Relaxed surfaces of Ti2W3O13 (C2221)

Miller indices refer to the conventional cell with roughly a = 5.3 Å, b = 32.9 Å, c = 5.3 Å. A slab's termination, or an adsorbate's site, needn't be the most stable one. Unless it was free, the lattice is the bulk crystal's, which may come from another functional.

A (010) slab with H2O added as an adsorbate (2 H, 53 O, 8 Ti and 12 W atoms), relaxed in r2SCAN+U with the first 18 atoms held:
75
Lattice="5.3016 5.3007 0 -5.3016 5.3007 0 0 0 31.4105" pbc="T T F"
O 0.02 3.968 5.983
O -0.009 9.263 5.983
W 0.045 3.975 7.668
W -0.02 9.254 7.668
O -1.342 2.63 7.944
O 1.358 2.6 7.942
O -3.94 5.299 7.936
O 1.377 5.313 7.925
O -1.357 7.916 7.932
O 1.347 7.907 7.946
O -1.328 5.319 7.955
O 3.963 5.325 7.95
W -2.649 6.585 8.347
W 2.672 6.644 8.347
O 0.03 3.964 10.017
O 0.005 9.268 10.017
O -2.649 6.594 10.074
O 2.66 6.632 10.075
W 0.095 4.03 11.773
W -0.064 9.202 11.771
O -1.367 2.748 11.948
O -3.907 5.185 11.946
O 1.427 5.224 11.914
O -1.399 8.009 11.922
Ti -2.72 6.503 12.125
Ti 2.744 6.731 12.117
O 1.235 2.6 12.405
O -1.194 5.335 12.412
O 4.094 5.331 12.404
O 1.221 7.9 12.402
O 0.035 3.983 14.039
O -2.661 6.591 14.036
O 2.662 6.63 14.023
O 0.02 9.275 14.049
Ti 4.065 5.282 14.438
Ti 1.28 2.63 14.452
Ti -1.234 5.269 14.47
Ti 1.294 7.943 14.471
O -0.035 1.36 14.876
O -2.61 3.949 14.91
O 2.651 3.987 14.861
O -0.001 6.63 14.88
O 1.192 2.722 16.493
O -1.194 5.252 16.546
O 4.09 5.268 16.5
O 1.214 8.016 16.487
Ti 2.534 4.095 16.767
Ti -2.749 4.098 16.85
O -3.879 5.453 16.864
O -1.421 7.89 16.95
O 1.397 5.439 16.965
W -0.079 1.385 17.125
O -1.398 2.595 17.129
W -0.079 6.725 17.12
O 2.659 3.956 18.781
O 0.08 1.186 18.874
O -2.976 3.957 18.863
O 0.03 6.732 18.882
W 2.594 3.979 20.504
O -1.403 2.573 20.601
W -2.622 3.928 20.58
O -1.365 5.272 20.625
O 1.285 2.678 20.849
O 3.94 5.222 20.918
O 1.326 5.282 20.861
O -1.431 7.945 20.98
W 0.01 1.256 21.133
O -3.962 5.279 21.149
W -0.046 6.658 21.147
O 1.284 7.965 21.112
O -0.244 1.568 22.793
O -2.117 3.91 22.839
O -0.227 6.339 22.813
H -1.566 3.138 23.064
H -1.597 4.692 23.09

A (010) slab with NH3 added as an adsorbate (3 H, 1 N, 52 O, 8 Ti and 12 W atoms), relaxed in r2SCAN+U with the first 18 atoms held:
76
Lattice="5.3016 5.3007 0 -5.3016 5.3007 0 0 0 31.4105" pbc="T T F"
O 0.02 3.968 5.983
O -0.009 9.263 5.983
W 0.045 3.975 7.668
W -0.02 9.254 7.668
O -1.342 2.63 7.944
O 1.358 2.6 7.942
O -3.94 5.299 7.936
O 1.377 5.313 7.925
O -1.357 7.916 7.932
O 1.347 7.907 7.946
O -1.328 5.319 7.955
O 3.963 5.325 7.95
W -2.649 6.585 8.347
W 2.672 6.644 8.347
O 0.03 3.964 10.017
O 0.005 9.268 10.017
O -2.649 6.594 10.074
O 2.66 6.632 10.075
W 0.093 4.026 11.772
W -0.072 9.203 11.772
O -1.372 2.747 11.934
O 1.417 5.229 11.928
O -1.404 8.005 11.902
O -3.918 5.188 11.965
Ti -2.73 6.512 12.122
Ti 2.75 6.726 12.121
O 1.235 2.605 12.402
O -1.2 5.334 12.407
O 4.083 5.325 12.411
O 1.217 7.898 12.404
O -0.002 3.947 14.042
O -2.634 6.629 14.029
O 2.683 6.653 14.031
O -0.034 9.233 14.05
Ti -1.233 5.274 14.442
Ti 1.29 2.639 14.471
Ti 4.044 5.273 14.468
Ti 1.269 7.933 14.451
O 0.014 1.301 14.882
O -2.68 4.008 14.866
O 2.614 4.016 14.907
O 0.029 6.589 14.873
O 1.196 2.716 16.492
O -1.214 5.258 16.511
O 4.076 5.264 16.538
O 1.202 8.005 16.487
Ti -2.77 4.098 16.77
O -1.423 2.597 16.944
Ti 2.537 4.086 16.861
O -1.417 7.895 16.915
O -3.917 5.433 16.99
W -0.096 1.416 17.119
O 1.39 5.433 17.054
W -0.098 6.708 17.118
O -2.71 3.881 18.799
O -0.014 1.403 18.884
O 2.564 3.762 18.855
O -0.083 6.704 18.882
W -2.693 3.964 20.52
W 2.598 3.943 20.607
O 4.006 5.186 20.709
O 1.364 5.353 20.747
O -1.315 5.174 20.859
O -3.912 5.334 20.888
O -1.488 2.576 20.987
O 1.204 2.713 21.035
O -1.456 7.858 21.028
O 1.231 8.044 20.981
W -0.066 1.298 21.151
W -0.029 6.613 21.157
O -0.16 1.111 22.844
N 2.631 4.234 22.928
O 0.052 6.441 22.851
H 1.802 4.74 23.234
H 3.444 4.782 23.207
H 2.662 3.35 23.424

A (010) slab with NH3 added as an adsorbate (3 H, 1 N, 52 O, 8 Ti and 12 W atoms), relaxed in r2SCAN+U with the first 18 atoms held:
76
Lattice="5.3016 5.3007 0 -5.3016 5.3007 0 0 0 31.4105" pbc="T T F"
O 0.02 3.968 5.983
O -0.009 9.263 5.983
W 0.045 3.975 7.668
W -0.02 9.254 7.668
O -1.342 2.63 7.944
O 1.358 2.6 7.942
O -3.94 5.299 7.936
O 1.377 5.313 7.925
O -1.357 7.916 7.932
O 1.347 7.907 7.946
O -1.328 5.319 7.955
O 3.963 5.325 7.95
W -2.649 6.585 8.347
W 2.672 6.644 8.347
O 0.03 3.964 10.017
O 0.005 9.268 10.017
O -2.649 6.594 10.074
O 2.66 6.632 10.075
W 0.092 4.025 11.772
W -0.073 9.202 11.771
O -1.37 2.744 11.931
O 1.415 5.23 11.931
O -1.403 8.003 11.901
O -3.92 5.188 11.969
Ti -2.731 6.512 12.122
Ti 2.75 6.725 12.121
O 1.237 2.606 12.402
O -1.203 5.331 12.407
O 4.082 5.322 12.412
O 1.217 7.898 12.403
O -0.007 3.94 14.039
O -2.632 6.631 14.03
O 2.686 6.655 14.029
O -0.041 9.226 14.053
Ti -1.236 5.269 14.441
Ti 1.266 7.929 14.448
Ti 1.293 2.64 14.471
Ti 4.045 5.273 14.47
O 0.018 1.299 14.883
O -2.684 4.004 14.865
O 2.605 4.028 14.908
O 0.033 6.576 14.87
O 1.203 2.713 16.49
O -1.22 5.254 16.511
O 4.073 5.267 16.54
O 1.202 7.995 16.48
Ti -2.772 4.087 16.768
O -1.415 2.598 16.943
Ti 2.536 4.095 16.864
O -1.417 7.897 16.881
O -3.917 5.425 16.992
W -0.087 1.416 17.118
O 1.381 5.43 17.084
W -0.109 6.709 17.114
O 2.591 3.747 18.847
O -2.761 3.82 18.79
O 0.006 1.415 18.882
O -0.128 6.725 18.879
W -2.728 3.885 20.512
W 2.603 4.037 20.588
O 4.017 5.206 20.68
O 1.343 5.369 20.672
O -1.347 5.162 20.835
O -3.906 5.326 20.895
O -1.481 2.57 20.96
O 1.202 8.025 20.97
W 0.011 1.322 21.145
O 1.214 2.737 21.054
W -0.135 6.595 21.139
O -1.479 7.877 21.082
O -0.154 1.123 22.832
O 0.046 6.382 22.823
N 2.596 4.327 22.904
H 1.771 4.849 23.193
H 3.413 4.857 23.201
H 2.598 3.441 23.397

A (010) slab (52 O, 8 Ti and 12 W atoms), relaxed in r2SCAN+U with the first 18 atoms held:
72
Lattice="5.3016 5.3007 0 -5.3016 5.3007 0 0 0 31.4105" pbc="T T F"
O 0.02 3.968 5.983
O -0.009 9.263 5.983
W 0.045 3.975 7.668
W -0.02 9.254 7.668
O -1.342 2.63 7.944
O 1.358 2.6 7.942
O -3.94 5.299 7.936
O 1.377 5.313 7.925
O -1.357 7.916 7.932
O 1.347 7.907 7.946
O -1.328 5.319 7.955
O 3.963 5.325 7.95
W -2.649 6.585 8.347
W 2.672 6.644 8.347
O 0.03 3.964 10.017
O 0.005 9.268 10.017
O -2.649 6.594 10.074
O 2.66 6.632 10.075
W 0.094 4.027 11.772
W -0.069 9.202 11.771
O -1.37 2.747 11.941
O 1.422 5.225 11.924
O -1.402 8.006 11.909
O -3.912 5.185 11.957
Ti -2.724 6.506 12.12
Ti 2.747 6.728 12.12
O 1.234 2.601 12.403
O -1.197 5.334 12.407
O 4.087 5.328 12.404
O 1.218 7.896 12.405
O 0.014 3.962 14.045
O -2.645 6.611 14.029
O 2.673 6.641 14.03
O -0.013 9.248 14.046
Ti 1.28 2.625 14.459
Ti -1.233 5.276 14.455
Ti 4.06 5.28 14.452
Ti 1.272 7.93 14.46
O 0.004 1.315 14.863
O -2.663 3.989 14.885
O 2.638 3.989 14.885
O 0.004 6.617 14.868
O 1.21 2.696 16.501
O -1.216 5.262 16.512
O 4.084 5.262 16.511
O 1.209 7.999 16.504
Ti -2.753 4.081 16.79
Ti 2.546 4.08 16.792
O -1.409 2.592 16.98
O -3.915 5.419 16.979
O 1.387 5.42 16.98
O -1.41 7.894 16.981
W -0.086 1.393 17.139
W -0.085 6.697 17.141
O 2.613 3.937 18.837
O -2.673 3.953 18.839
O -0.032 1.329 18.894
O -0.027 6.638 18.896
W -2.677 3.975 20.565
W 2.604 3.956 20.565
O -1.385 2.66 20.993
O 1.314 2.668 20.973
O -3.969 5.275 20.964
O -1.365 5.26 20.954
O 1.334 5.276 20.962
O 3.929 5.252 20.953
O -1.385 7.963 20.996
O 1.322 7.976 20.975
W -0.048 1.306 21.245
W -0.027 6.63 21.246
O -0.036 1.292 22.929
O -0.02 6.605 22.93
